Relaxed surfaces of Ge3N4 (Fd-3m)

Miller indices refer to the conventional cell with roughly a = 8.2 Å. A slab's termination, or an adsorbate's site, needn't be the most stable one. Unless it was free, the lattice is the bulk crystal's, which may come from another functional.

A (100) slab (18 Ge and 24 N atoms), relaxed in r2SCAN with the first 14 atoms held:
42
Lattice="5.809 0 0 0 5.809 0 0 0 25.2623" pbc="T T F"
N 1.452 1.546 11.058
Ge 0 2.904 11.124
Ge 2.904 2.904 11.124
N 1.452 4.263 11.058
N 4.357 1.546 11.191
N 4.357 4.263 11.191
Ge 1.452 0 12.151
N 2.999 2.904 13.111
N 5.715 2.904 13.111
N 2.999 0 13.244
N 5.715 0 13.244
Ge 4.357 1.452 13.178
Ge 4.357 4.357 13.178
Ge 1.452 2.904 14.205
N 4.357 1.338 6.899
N 4.357 4.471 6.899
N 1.452 0.962 7.068
N 1.452 4.847 7.068
Ge 3.087 0 7.184
Ge 5.627 0 7.184
Ge 4.357 2.904 7.91
N 0.116 2.904 9.05
N 2.788 2.904 9.05
N 0.056 0 9.1
N 2.848 0 9.1
Ge 1.452 1.43 9.066
Ge 1.452 4.379 9.066
Ge 4.357 0 10.159
Ge 2.917 0 15.241
Ge 5.796 0 15.241
N 4.357 1.358 15.197
N 4.357 4.451 15.197
N 1.452 1.354 15.261
N 1.452 4.455 15.261
Ge 4.357 2.904 16.349
Ge 1.452 1.536 17.167
Ge 1.452 4.273 17.167
N 0.132 0 17.259
N 2.772 0 17.259
N 0.128 2.904 17.399
N 2.776 2.904 17.399
Ge 4.357 0 18.42

A (100) slab (36 Ge and 48 N atoms), relaxed in r2SCAN:
84
Lattice="8.2151 0 0 0 8.2151 0 0 0 26.2227" pbc="T T F"
Ge 1.027 7.188 6.78
N 6.492 1.725 7.944
N 1.961 2.14 7.867
N 0.093 4.021 7.867
N 3.777 4.436 7.944
N 6.075 6.255 7.867
N 4.194 8.122 7.867
Ge 0.107 2.125 8.121
Ge 1.947 4.037 8.121
N 2.033 6.182 8.071
Ge 4.178 6.267 8.121
Ge 6.091 8.109 8.121
N 0.021 8.195 8.071
Ge 3.079 1.025 8.888
Ge 7.19 5.137 8.888
N 6.231 0.047 10.031
Ge 6.176 2.042 9.972
N 8.17 1.986 10.032
N 4.19 2.134 9.991
N 6.079 4.027 9.991
Ge 4.093 4.119 9.972
N 2.099 4.175 10.032
N 4.038 6.114 10.031
N 0.054 6.218 10.101
Ge 2.04 6.173 10.064
Ge 0.014 8.204 10.064
N 2 8.159 10.101
Ge 1.027 3.081 11.113
Ge 5.134 7.188 11.109
N 6.09 2.126 11.99
N 4.179 4.035 11.99
N 1.982 6.232 12.039
N 0.072 8.144 12.039
Ge 2.073 0.005 12.084
Ge 4.119 2.052 12.057
Ge 6.15 4.109 12.057
Ge 8.196 6.156 12.084
N 4.052 0.077 12.165
N 2.142 1.986 12.156
N 8.127 4.175 12.156
N 6.217 6.084 12.165
Ge 7.176 1.027 13.111
Ge 3.093 5.134 13.111
N 2.142 0.067 14.066
Ge 2.073 2.049 14.139
N 4.052 1.977 14.057
Ge 8.196 4.113 14.139
N 6.217 4.185 14.057
N 8.127 6.094 14.066
Ge 4.119 0.002 14.165
N 0.072 2.125 14.184
N 1.982 4.036 14.184
N 4.179 6.234 14.233
Ge 6.15 6.16 14.165
N 6.09 8.143 14.233
Ge 5.134 3.081 15.114
Ge 1.027 7.188 15.11
N 2 2.11 16.122
N 0.054 4.051 16.122
N 8.17 0.068 16.19
N 6.231 2.007 16.191
Ge 0.014 2.065 16.159
Ge 2.04 4.096 16.159
N 4.038 4.155 16.191
N 2.099 6.094 16.19
N 6.079 6.242 16.232
N 4.19 8.135 16.232
Ge 6.176 0.012 16.251
Ge 4.093 6.15 16.251
Ge 3.079 1.029 17.334
Ge 7.19 5.132 17.334
Ge 6.091 2.16 18.102
Ge 4.178 4.002 18.102
Ge 1.947 6.232 18.102
Ge 0.107 8.144 18.102
N 0.021 2.074 18.151
N 2.033 4.087 18.151
N 6.492 0.329 18.279
N 3.777 5.832 18.279
N 4.194 2.147 18.355
N 6.075 4.014 18.355
N 0.093 6.248 18.355
N 1.961 8.129 18.355
Ge 1.027 3.081 19.443

A (311) slab (30 Ge and 40 N atoms), relaxed in r2SCAN with the first 23 atoms held:
70
Lattice="5.809 0 0 -2.9045 9.6331 0 0 0 25.7257" pbc="T T F"
Ge 4.357 0.438 10.975
N -1.452 8.263 11.184
N 0.094 3.475 11.345
N 2.81 3.475 11.345
N 1.452 8.206 11.305
Ge 1.452 4.817 11.904
N 1.452 1.427 12.503
N 0.094 6.159 12.463
N 2.81 6.159 12.463
N 4.357 1.37 12.623
Ge -1.452 9.195 12.833
Ge 0 2.627 13.142
Ge 2.904 2.627 13.142
Ge 1.452 7.444 13.142
Ge -1.452 5.692 13.452
N 1.452 3.884 13.661
N 4.357 3.827 13.782
N 0.094 8.729 13.822
N 2.81 8.729 13.822
Ge 4.357 0.438 14.381
N -0.094 1.78 14.94
N 2.999 1.78 14.94
N 1.452 6.681 14.98
Ge 4.357 4.016 6.852
N -0.117 5.288 7.471
N 3.021 5.288 7.471
N 4.357 0.564 7.586
N 1.452 0.603 7.705
Ge 1.452 8.512 8.142
Ge -1.452 6.347 8.237
Ge 0 1.66 8.266
Ge 2.904 1.66 8.266
Ge 1.452 4.87 8.393
N 4.357 2.95 8.632
N 1.452 3.003 8.739
N -0.123 7.837 8.815
N 3.028 7.837 8.815
Ge -1.452 9.202 9.356
N 0.086 0.9 10.031
N 2.819 0.9 10.031
N -1.452 5.781 10.059
N 1.452 5.774 10.134
Ge 4.357 3.899 10.337
Ge 1.452 2.194 10.677
Ge -0.001 6.994 10.685
Ge 2.905 6.994 10.685
N -1.452 6.636 15.142
Ge 1.452 4.817 15.276
Ge 4.357 3.068 15.618
Ge -0.003 7.886 15.641
Ge 2.907 7.886 15.641
Ge 1.452 1.377 15.956
N 1.452 9.112 16.111
N -0.083 4.358 16.246
N 2.988 4.358 16.246
N -1.452 9.13 16.257
Ge -1.452 5.691 16.99
N 4.357 2.235 17.482
N -0.107 7.04 17.494
N 3.011 7.04 17.494
N 1.452 2.269 17.618
Ge 4.357 0.374 17.833
Ge 0.031 3.517 17.999
Ge 2.873 3.517 17.999
Ge 1.452 6.325 18.147
Ge -1.452 8.773 18.131
N 4.357 4.56 18.567
N 1.452 4.632 18.711
N 0.029 9.523 18.885
N 2.876 9.523 18.885

A (210) slab (36 Ge and 48 N atoms), relaxed in r2SCAN with the first 34 atoms held:
84
Lattice="8.2151 0 0 -4.1076 9.1848 0 0 0 25.0407" pbc="T T F"
N 6.228 3.763 10.624
N 0.067 8.237 10.564
N 1.987 3.585 10.683
Ge 0 3.674 10.654
Ge 2.054 8.266 10.654
N 4.041 8.296 10.743
Ge 5.134 2.296 11.113
N 1.987 1.008 11.542
N -0.067 5.481 11.483
N 6.228 0.829 11.602
Ge 0 0.918 11.572
Ge -2.054 5.511 11.572
N 4.174 5.541 11.661
Ge -1.027 8.726 12.031
N 0.067 2.726 12.401
Ge 2.054 2.755 12.491
N -2.12 7.259 12.52
Ge 4.108 7.348 12.491
N 2.12 7.437 12.461
N 4.041 2.785 12.58
Ge 1.027 5.97 12.95
N 4.041 9.155 13.32
Ge 6.161 0 13.409
N 2.12 4.503 13.439
Ge 4.108 4.592 13.409
N 6.095 4.682 13.379
N 4.174 0.03 13.498
Ge -1.027 3.215 13.868
N 4.174 6.4 14.238
Ge 4.108 1.837 14.328
N 2.12 1.926 14.298
Ge -2.054 6.429 14.328
N 6.095 1.748 14.357
N -0.067 6.459 14.417
N -2.389 5.341 6.704
N 2.288 5.703 6.847
Ge 4.181 5.793 7.145
Ge 1.427 4.337 7.63
N 2.282 2.767 7.845
N 5.985 2.826 7.83
N 3.952 7.491 7.81
Ge 2.082 7.304 7.976
N 0.213 7.441 7.98
Ge 4.136 2.952 8.201
Ge -1.943 4.75 8.392
Ge 6.887 1.539 8.654
N 2.127 0.083 8.785
N -0.018 4.623 8.771
N 4.179 4.677 8.814
N 1.936 9.167 8.824
Ge -0.134 9.043 8.876
Ge -3.07 7.851 9.206
Ge 2.02 1.761 9.621
N 4.008 1.77 9.631
N -1.955 6.336 9.678
Ge -0.001 6.45 9.679
N 0.071 1.896 9.782
N 1.997 6.499 9.753
Ge 3.076 5.065 10.268
Ge 0.947 0.528 14.865
N 4.047 3.648 15.091
Ge 2.066 3.649 15.219
N 0.082 3.706 15.322
N -2.151 8.207 15.368
Ge -0.012 8.253 15.385
N 2.031 8.37 15.355
Ge 3.109 6.874 15.73
N 4.246 0.873 16.068
Ge 6.222 1.037 16.112
N -1.974 5.478 16.098
N 1.961 5.479 16.122
Ge 0.009 5.54 16.256
N -0.083 1.046 16.402
Ge 5.088 4.113 16.597
Ge -0.195 2.857 17.014
Ge -2.209 7.138 16.961
N 2.46 2.885 17.081
N -0.308 7.278 17.058
N 6.149 2.676 17.156
N 4.145 6.677 17.416
Ge 3.415 1.434 17.737
Ge 2.234 4.577 17.764
N 4.079 5.288 17.843
N 0.328 4.424 17.936

A (310) slab (48 Ge and 64 N atoms), relaxed in r2SCAN:
112
Lattice="8.2151 0 0 0 12.9893 0 0 0 24.3755" pbc="T T F"
N 2.059 5.107 6.774
Ge 0.018 11.782 6.82
N 1.997 11.822 6.921
N 0.135 0.591 7.502
Ge 2.014 6.699 7.597
N 3.376 8.019 7.609
N 3.91 0.831 7.739
N 0.255 7.339 7.716
Ge 2.018 0.612 7.751
Ge 1.183 4.024 7.812
Ge 2.98 10.678 7.81
N 6.092 2.71 8.238
N 2.078 2.534 8.305
N 2.501 8.985 8.255
N 6.164 9.195 8.26
Ge 4.187 2.584 8.389
Ge 7.982 8.96 8.404
N 8.165 10.877 8.749
Ge 7.226 1.33 8.798
N 4.208 4.449 8.843
Ge 5.008 7.858 8.873
Ge 6.076 4.415 9.038
N 8.085 4.614 9.004
N 4.27 11.171 8.993
Ge 6.208 10.92 9.053
Ge 4.179 0.064 9.494
N 6.176 6.401 9.494
Ge 8.189 6.499 9.518
N 6.16 12.877 9.534
N 2.108 0.049 9.604
N 2.028 6.507 9.553
N 4.052 1.906 10.223
Ge 3.155 5.141 10.221
N 0.084 8.397 10.197
Ge 2.109 8.401 10.202
Ge 1.006 11.663 10.222
Ge 2.051 1.938 10.252
N 0.073 1.999 10.306
N 4.068 8.516 10.39
N 2.002 3.803 10.924
Ge 0.011 3.896 10.891
N 6.235 3.976 10.907
N 2.123 10.296 10.885
Ge 4.099 10.409 10.931
N 6.114 10.478 10.904
N 8.134 5.809 11.401
N 4.204 12.303 11.42
Ge 6.163 5.854 11.527
Ge 6.16 12.374 11.535
Ge 5.128 2.601 11.591
N 4.201 5.884 11.622
Ge 7.211 9.083 11.592
N 8.131 12.363 11.599
N 2.127 7.87 12.135
N 6.234 1.222 12.241
Ge 0.007 1.304 12.164
N 1.996 1.383 12.156
N 6.103 7.709 12.22
Ge 4.114 7.789 12.211
Ge 3.104 0.01 12.784
N 0.094 3.209 12.753
Ge 2.056 3.238 12.848
Ge 1.021 6.491 12.785
Ge 2.052 9.707 12.84
N 4.024 9.719 12.776
N 4.026 3.284 12.974
N 0.096 9.779 12.956
Ge 8.207 11.672 13.445
N 2.127 5.116 13.469
Ge 4.119 5.197 13.484
N 6.109 5.29 13.452
N 2.007 11.604 13.472
N 6.231 11.786 13.491
N 8.176 0.576 13.986
N 4.18 7.093 14.069
Ge 6.159 7.154 14.124
N 4.191 0.696 14.178
Ge 6.216 0.691 14.174
Ge 7.263 3.952 14.155
N 8.16 7.187 14.153
Ge 5.114 10.419 14.153
N 6.136 2.585 14.822
N 6.215 9.043 14.772
N 2.052 9.205 14.841
Ge 4.081 2.593 14.857
N 2.068 2.692 14.881
Ge 0.071 9.028 14.882
Ge 1.969 4.677 15.338
Ge 2.1 11.161 15.322
N 3.977 4.479 15.371
N 0.162 10.91 15.382
Ge 0.9 1.235 15.503
N 0.1 4.644 15.533
Ge 3.118 7.763 15.577
N 4.058 11.205 15.626
Ge 3.875 0.133 15.971
Ge 0.079 6.509 15.987
N 6.608 0.108 16.12
N 1.984 6.382 16.138
N 6.186 6.559 16.071
N 2.056 12.887 16.115
Ge 5.291 5.069 16.564
N 8.018 8.261 16.636
Ge 6.126 8.481 16.625
Ge 7.088 11.404 16.566
N 4.362 1.754 16.659
N 7.484 1.073 16.767
Ge 6.121 2.394 16.779
N 4.243 8.501 16.873
N 6.105 10.26 17.454
N 6.167 3.986 17.602
Ge 4.125 10.3 17.555

A (311) slab (60 Ge and 80 N atoms), relaxed in r2SCAN:
140
Lattice="10.0615 0 0 3.3538 11.1234 0 0 0 26.2848" pbc="T T F"
Ge 6.021 5.766 7.032
N 6.009 1.37 7.3
N 8.45 9.433 7.308
N 6.823 4.156 7.495
N 7.574 6.667 7.497
N 2.691 6.76 7.531
N 1.127 1.191 7.552
N 1.873 3.959 7.722
N 3.565 9.568 7.702
Ge 8.663 11.039 8.021
Ge 9.551 1.695 8.133
Ge 11.129 7.248 8.125
Ge 8.288 5.083 8.239
Ge 2.537 2.262 8.28
Ge 3.261 5.083 8.27
Ge 4.086 7.867 8.284
Ge 5.041 10.623 8.292
Ge 5.953 2.791 8.399
Ge 7.594 8.288 8.399
N 4.939 6.093 8.626
N 3.419 0.487 8.682
N 8.457 0.499 8.841
N 4.16 3.327 8.762
N 9.265 3.401 8.79
N 10.014 5.938 8.793
N 5.808 8.834 8.751
N 10.956 8.851 8.847
Ge 12.522 9.9 9.223
Ge 10.937 4.265 9.349
N 9.212 10.879 9.944
N 1.757 2.573 10.04
N 2.524 5.234 10.045
N 7.662 5.27 10.043
N 3.413 8.138 10.049
N 4.243 10.783 10.042
N 6.802 2.525 10.141
N 8.459 8.042 10.138
Ge 5.866 5.816 10.347
Ge 4.125 0.273 10.461
Ge 7.523 0.758 10.539
Ge 10.037 9.127 10.54
Ge 8.407 3.521 10.699
Ge 3.36 3.553 10.679
Ge 9.244 6.32 10.696
Ge 4.992 9.097 10.681
Ge 0.857 1.247 11.036
Ge 2.517 6.833 11.037
N 10.021 4.559 11.143
N 11.648 10.145 11.081
N 9.132 1.793 11.314
N 4.982 4.474 11.325
N 5.87 7.422 11.322
N 10.795 7.367 11.312
N 4.183 1.897 11.363
N 6.628 10.013 11.359
Ge 5.89 2.771 11.887
Ge 7.559 8.341 11.879
N 6.762 1.074 12.446
N 9.227 9.278 12.443
N 7.557 3.693 12.473
N 2.623 3.768 12.513
N 8.44 6.648 12.471
N 4.28 9.318 12.511
N 1.747 0.999 12.667
N 3.409 6.547 12.66
Ge 10.897 4.301 12.824
Ge 12.542 9.868 12.792
Ge 8.377 1.971 13.143
Ge 4.192 4.803 13.142
Ge 5.028 7.571 13.128
Ge 10.069 7.636 13.142
Ge 5.869 10.365 13.142
Ge 3.357 2.035 13.157
Ge 7.549 5.306 13.461
Ge 9.258 10.862 13.493
N 4.976 3.06 13.625
N 6.638 8.608 13.618
N 4.105 0.289 13.774
N 9.219 0.329 13.842
N 10.006 2.958 13.814
N 5.761 5.838 13.772
N 10.889 5.913 13.811
N 11.684 8.533 13.839
Ge 0.825 1.265 14.406
Ge 2.495 6.835 14.398
N 4.201 7.71 14.922
N 5.111 10.717 14.926
N 2.515 2.184 14.962
N 7.651 2.24 14.973
N 3.402 5.132 14.96
N 9.314 7.813 14.971
N 8.425 5.048 15.142
Ge 5.867 2.774 15.248
Ge 7.528 8.36 15.249
N 10.152 10.585 15.204
Ge 3.392 0.509 15.604
Ge 9.202 3.287 15.589
Ge 5.025 6.054 15.606
Ge 10.039 6.086 15.586
Ge 8.409 0.479 15.745
Ge 10.923 8.849 15.746
Ge 4.259 9.333 15.824
Ge 2.519 3.791 15.938
N 9.987 1.565 16.147
N 11.644 7.081 16.143
N 4.971 1.468 16.236
N 10.784 4.337 16.242
N 5.86 4.372 16.24
N 6.627 7.034 16.245
N 7.495 9.947 16.243
N 12.588 9.851 16.341
Ge 7.509 5.342 16.936
Ge 9.277 10.83 17.062
N 7.49 0.755 17.438
N 9.989 9.108 17.444
N 2.577 0.773 17.534
N 8.432 3.668 17.492
N 9.181 6.205 17.494
N 4.224 6.279 17.523
N 4.966 9.12 17.603
N 3.446 3.514 17.659
Ge 0.791 1.318 17.886
Ge 2.432 6.816 17.886
Ge 4.298 1.739 18.001
Ge 5.124 4.523 18.015
Ge 10.158 4.524 18.046
Ge 5.847 7.345 18.005
Ge 6.697 10.107 17.993
Ge 7.317 2.359 18.16
Ge 8.895 7.911 18.152
Ge 3.076 9.691 18.264
N 4.819 0.039 18.583
N 6.511 5.647 18.563
N 7.258 8.415 18.733
N 5.693 2.847 18.753
N 10.872 2.939 18.788
N 11.623 5.451 18.789
N 9.996 0.173 18.976
N 12.437 8.237 18.984
Ge 2.364 3.841 19.253
